Relaxed structures: Fm-3m Ac(111) on R-3m B6O(0001)

7 cells of Ac(111) on 4 of B6O(0001), with [12-3] along [11-20]; the film is strained by +1.5% and +1.5% in the plane and −0.7% along its normal. The learned potential PET-MAD placed the film on the substrate, for up to three pairs of terminations. DFT then relaxed up to 6 Å on each side of the interface, with the rest of the substrate held and the rest of the film rigid, and the same atoms of each slab alone.

The strained slab of Fm-3m Ac(111) alone (Ac28), relaxed in r2SCAN+rVV10:
28
Lattice="10.7454 0 0 -5.3727 9.3058 0 0 0 22.4" pbc="T T F"
Ac 6.049 0.816 6.415
Ac -0.859 2.145 6.415
Ac 2.979 3.474 6.414
Ac 6.816 4.804 6.415
Ac -0.092 6.134 6.414
Ac 3.747 7.463 6.414
Ac -3.162 8.792 6.416
Ac 8.414 0.348 9.502
Ac 1.507 1.677 9.503
Ac 5.343 3.007 9.503
Ac -1.564 4.336 9.502
Ac 2.274 5.666 9.502
Ac 6.112 6.995 9.503
Ac -0.797 8.324 9.503
Ac 3.911 1.269 12.803
Ac 7.749 2.599 12.803
Ac 0.841 3.928 12.803
Ac 4.679 5.258 12.803
Ac -2.229 6.587 12.803
Ac 1.609 7.916 12.803
Ac -5.299 9.246 12.803
Ac 6.2 0.843 15.878
Ac -0.708 2.172 15.878
Ac 3.13 3.501 15.878
Ac 6.967 4.831 15.878
Ac 0.06 6.16 15.878
Ac 3.897 7.489 15.878
Ac -3.01 8.819 15.878
